Relaxed crystal structures

BaSbSe2F (Pmn21), relaxed in r2SCAN+rVV10:
{"group": "Pmn2_1", "cell": {"a": 4.192, "b": 14.523, "c": 4.417}, "sites": [["Ba", "2a", 0, 0.1055, 0], ["F", "2a", 0, 0.0021, 0.5014], ["Sb", "2a", 0, 0.6325, 0.0456], ["Se", "2a", 0, 0.8051, 0.0006], ["Se", "2a", 0, 0.3843, 0.9346]]}

BaSbSe2F (P21), relaxed in r2SCAN+rVV10:
{"group": "P2_1", "cell": {"a": 6.296, "b": 6.202, "c": 14.18, "beta": 86.28}, "sites": [["Ba", "2a", 0.4817, 0.247, 0.1049], ["Ba", "2a", 0.9877, 0.747, 0.1044], ["Sb", "2a", 0.9828, 0.2885, 0.3662], ["Sb", "2a", 0.4063, 0.7886, 0.3655], ["Se", "2a", 0.9684, 0.247, 0.1904], ["Se", "2a", 0.4764, 0.747, 0.1904], ["Se", "2a", 0.3916, 0.217, 0.3767], ["Se", "2a", 0.9936, 0.718, 0.3753], ["F", "2a", 0.2508, -0.0013, -0.0015], ["F", "2a", 0.2503, 0.4987, -0.0015]]}

SrSbSe2F (Pca21), relaxed in r2SCAN+rVV10:
{"group": "Pca2_1", "cell": {"a": 5.898, "b": 14.308, "c": 5.902}, "sites": [["Sr", "4a", 0.0003, 0.0968, 0], ["Sb", "4a", 0.0217, 0.3613, 0.4849], ["Se", "4a", 0.0026, 0.1849, 0.4998], ["Se", "4a", 0.0334, 0.3846, 0.0391], ["F", "4a", 0.25, 0.9991, 0.2492]]}

CaSbS2F (Pca21), relaxed in r2SCAN+rVV10:
{"group": "Pca2_1", "cell": {"a": 5.548, "b": 13.601, "c": 5.534}, "sites": [["Ca", "4a", 0.0006, 0.0963, 0], ["Sb", "4a", 0.0154, 0.3583, 0.4887], ["S", "4a", 0.0021, 0.1822, 0.4998], ["S", "4a", 0.0331, 0.3789, 0.0356], ["F", "4a", 0.2501, 0.9993, 0.2493]]}

SrCaSb2S4F2 (P21), relaxed in r2SCAN+rVV10:
{"group": "P2_1", "cell": {"a": 5.711, "b": 5.656, "c": 13.648, "beta": 87.42}, "sites": [["Ca", "2a", -0.009, 0, 0.0929], ["Sr", "2a", 0.4874, 0.5001, 0.1053], ["Sb", "2a", -0.0157, 0.4793, 0.3607], ["Sb", "2a", 0.4457, 0.9797, 0.3579], ["S", "2a", -0.0208, 0.4982, 0.186], ["S", "2a", 0.4798, 0.0001, 0.183], ["S", "2a", 0.0125, 0.0357, 0.3775], ["S", "2a", 0.4156, 0.5366, 0.3749], ["F", "2a", 0.2387, 0.249, -0.0008], ["F", "2a", 0.2385, 0.7492, -0.0006]]}

SrCa3Sb4S8F4 (P1), relaxed in r2SCAN+rVV10:
{"group": "P1", "cell": {"a": 5.654, "b": 5.621, "c": 13.441, "alpha": 85.12, "beta": 85.46, "gamma": 90.08}, "sites": [["Sr", "1a", 0.4809, 0.4771, 0.1067], ["Ca", "1a", 0.9807, 0.9798, 0.0945], ["Ca", "1a", 0.0192, 0.519, 0.9013], ["Ca", "1a", 0.5168, 0.0189, 0.9017], ["Sb", "1a", -0.0972, 0.4527, 0.365], ["Sb", "1a", 0.4485, 0.9538, 0.3651], ["Sb", "1a", 1.0917, 0.0989, 0.6364], ["Sb", "1a", 0.5479, 0.5962, 0.6396], ["S", "1a", 0.9667, 0.4628, 0.1869], ["S", "1a", 0.4615, 0.9604, 0.1867], ["S", "1a", 0.0322, 0.0368, 0.8139], ["S", "1a", 0.5357, 0.5358, 0.8177], ["S", "1a", -0.1183, -0.1067, 0.3804], ["S", "1a", 0.4621, 0.3989, 0.3719], ["S", "1a", 1.1144, 0.5489, 0.6243], ["S", "1a", 0.5327, 0.045, 0.6243], ["F", "1a", 0.244, 0.245, 0.9981], ["F", "1a", 0.2441, 0.756, 0.998], ["F", "1a", 0.756, 0.2451, 0.9971], ["F", "1a", 0.7558, 0.7563, 0.9969]]}

CaSbS2F (Pca21), no spin, relaxed in r2SCAN+rVV10:
{"group": "Pca2_1", "cell": {"a": 5.55, "b": 13.597, "c": 5.534}, "sites": [["Ca", "4a", 0.0006, 0.0963, 0], ["Sb", "4a", 0.0152, 0.3583, 0.4887], ["S", "4a", 0.0021, 0.1822, 0.4997], ["S", "4a", 0.0335, 0.3788, 0.0355], ["F", "4a", 0.2499, 0.9992, 0.7493]]}

BaSr3Sb4Se8F4 (P1), relaxed in r2SCAN+rVV10:
{"group": "P1", "cell": {"a": 5.997, "b": 5.982, "c": 14.333, "alpha": 89.07, "beta": 89.84, "gamma": 89.93}, "sites": [["Ba", "1a", 0.5016, 0.4964, 0.1028], ["Sr", "1a", 1.0002, 0.997, 0.095], ["Sr", "1a", 0.003, 0.5042, 0.9025], ["Sr", "1a", 0.5015, 0.0042, 0.9026], ["Sb", "1a", 0.9733, 0.5079, 0.3644], ["Sb", "1a", 0.5227, 1.0078, 0.3645], ["Sb", "1a", 0.0305, 0.0342, 0.6397], ["Sb", "1a", 0.4822, 0.5339, 0.642], ["Se", "1a", 1, 0.4943, 0.1886], ["Se", "1a", 0.5031, 0.9929, 0.1887], ["Se", "1a", 0.0052, 0.0075, 0.8146], ["Se", "1a", 0.5008, 0.5078, 0.8181], ["Se", "1a", 0.9563, 0.9467, 0.385], ["Se", "1a", 0.5388, 0.447, 0.3852], ["Se", "1a", 0.049, 0.4762, 0.6192], ["Se", "1a", 0.4661, -0.0257, 0.6194], ["F", "1a", 0.244, 0.2439, 0.9982], ["F", "1a", 0.2439, 0.7591, 0.9981], ["F", "1a", 0.7593, 0.244, 0.9962], ["F", "1a", 0.7593, 0.7592, 0.9962]]}

SrCa7Sb8S16F8 (P1), relaxed in r2SCAN+rVV10:
{"group": "P1", "cell": {"a": 7.883, "b": 7.892, "c": 13.622, "alpha": 90.27, "beta": 90.4, "gamma": 90.27}, "sites": [["Sr", "1a", 0.0023, 0.0011, 0.1086], ["Ca", "1a", 0.5022, 0.5007, 0.0939], ["Ca", "1a", 0.5014, 0.0015, 0.0948], ["Ca", "1a", 0.0012, 0.5015, 0.0948], ["Ca", "1a", 0.249, 0.25, 0.9041], ["Ca", "1a", 0.7491, 0.75, 0.904], ["Ca", "1a", 0.2498, 0.7492, 0.9041], ["Ca", "1a", 0.7498, 0.2493, 0.904], ["Sb", "1a", 0.2569, 0.2402, 0.3583], ["Sb", "1a", 0.7541, 0.737, 0.3599], ["Sb", "1a", 0.738, 0.2559, 0.3599], ["Sb", "1a", 0.2404, 0.7538, 0.3584], ["Sb", "1a", 0.4829, 0.499, 0.6436], ["Sb", "1a", 0.9822, -0.001, 0.643], ["Sb", "1a", 0.4982, 0.9829, 0.6424], ["Sb", "1a", -0.0014, 0.4829, 0.6422], ["S", "1a", 0.2615, 0.2585, 0.1829], ["S", "1a", 0.7461, 0.7434, 0.184], ["S", "1a", 0.2593, 0.744, 0.183], ["S", "1a", 0.7446, 0.2594, 0.184], ["S", "1a", -0.0024, -0.0003, 0.8187], ["S", "1a", 0.497, 0.4997, 0.8193], ["S", "1a", 0.4993, -0.0021, 0.8178], ["S", "1a", -0.0008, 0.4979, 0.8176], ["S", "1a", 0.0413, 0.0023, 0.3693], ["S", "1a", 0.5416, 0.5022, 0.3858], ["S", "1a", 0.5027, 0.0415, 0.3795], ["S", "1a", 0.0033, 0.5413, 0.379], ["S", "1a", 0.2459, 0.2852, 0.622], ["S", "1a", 0.7457, 0.7851, 0.6224], ["S", "1a", 0.2847, 0.7453, 0.6221], ["S", "1a", 0.7845, 0.2454, 0.6222], ["F", "1a", 0.2558, -0.0001, 0.9982], ["F", "1a", 0.7447, 0.0002, 0.9998], ["F", "1a", 0, 0.2555, 0.9997], ["F", "1a", -0.0001, 0.7446, 0.9983], ["F", "1a", 0.2504, 0.5, 0.0001], ["F", "1a", 0.75, 0.4999, -0.0012], ["F", "1a", 0.5004, 0.2504, -0.0013], ["F", "1a", 0.5005, 0.7497, 0.0003]]}

SrCa3Sb4S8F4 (P1), relaxed in r2SCAN:
{"group": "P1", "cell": {"a": 5.684, "b": 5.629, "c": 13.867, "alpha": 89.43, "beta": 90.26, "gamma": 89.91}, "sites": [["Sr", "1a", 0.5025, 0.4971, 0.1028], ["Ca", "1a", 1.0002, 0.9976, 0.0903], ["Ca", "1a", 0.0003, 0.5021, 0.9047], ["Ca", "1a", 0.498, 0.002, 0.9047], ["Sb", "1a", 0.985, 0.507, 0.3556], ["Sb", "1a", 0.5213, 1.0067, 0.3556], ["Sb", "1a", 0.0162, 0.0216, 0.6459], ["Sb", "1a", 0.481, 0.5213, 0.6482], ["S", "1a", 1.0025, 0.4975, 0.1827], ["S", "1a", 0.5056, 0.9952, 0.1828], ["S", "1a", 0.0008, 0.0044, 0.8182], ["S", "1a", 0.4961, 0.5046, 0.8211], ["S", "1a", 0.9527, 0.9483, 0.3772], ["S", "1a", 0.5526, 0.4495, 0.3744], ["S", "1a", 0.0499, 0.4653, 0.6251], ["S", "1a", 0.4486, -0.0362, 0.6255], ["F", "1a", 0.2447, 0.2452, 0.9984], ["F", "1a", 0.2445, 0.756, 0.9983], ["F", "1a", 0.756, 0.2452, 0.9966], ["F", "1a", 0.7556, 0.756, 0.9966]]}

SrCa3Sb4S8F4 (P1), relaxed in r2SCAN+rVV10:
{"group": "P1", "cell": {"a": 7.953, "b": 7.973, "c": 13.45, "alpha": 89.81, "beta": 83.04, "gamma": 90.33}, "sites": [["Sr", "1a", -0.0207, -0.0002, 0.1099], ["Sr", "1a", 0.2725, 0.2528, 0.8893], ["Ca", "1a", 0.4819, 0.5, 0.0944], ["Ca", "1a", 0.4807, 0.0008, 0.0958], ["Ca", "1a", -0.0199, 0.5013, 0.0967], ["Ca", "1a", 0.7699, 0.7523, 0.9039], ["Ca", "1a", 0.2714, 0.751, 0.9027], ["Ca", "1a", 0.7708, 0.2514, 0.9034], ["Sb", "1a", 0.1748, 0.2284, 0.3606], ["Sb", "1a", 0.6719, 0.7248, 0.3633], ["Sb", "1a", 0.649, 0.2478, 0.3651], ["Sb", "1a", 0.1509, 0.747, 0.3629], ["Sb", "1a", 0.5538, 0.4998, 0.638], ["Sb", "1a", 1.0517, 0.9968, 0.6362], ["Sb", "1a", 0.5766, 0.9758, 0.635], ["Sb", "1a", 1.075, 0.4773, 0.636], ["S", "1a", 0.2212, 0.259, 0.1829], ["S", "1a", 0.7028, 0.744, 0.1851], ["S", "1a", 0.2219, 0.7406, 0.1858], ["S", "1a", 0.7044, 0.256, 0.1869], ["S", "1a", 1.0315, 0.9939, 0.8149], ["S", "1a", 0.548, 0.5088, 0.8158], ["S", "1a", 0.5464, 0.996, 0.8132], ["S", "1a", 1.0285, 0.5101, 0.8133], ["S", "1a", -0.0419, -0.0045, 0.3626], ["S", "1a", 0.4538, 0.4939, 0.3873], ["S", "1a", 0.413, 0.0337, 0.3791], ["S", "1a", -0.0846, 0.5325, 0.3736], ["S", "1a", 0.3213, 0.283, 0.6388], ["S", "1a", 0.8258, 0.7832, 0.6158], ["S", "1a", 0.3648, 0.7452, 0.6225], ["S", "1a", 0.8665, 0.2447, 0.6184], ["F", "1a", 0.2568, 0.9939, 0.9988], ["F", "1a", 0.7446, 0.0003, 1], ["F", "1a", 0.9933, 0.2569, 0.0007], ["F", "1a", 0, 0.7447, 0.9989], ["F", "1a", 0.2499, 0.5068, 0.0002], ["F", "1a", 0.75, 0.5012, 0.9998], ["F", "1a", 0.5063, 0.2506, -0.0006], ["F", "1a", 0.5008, 0.7502, 0.0001]]}
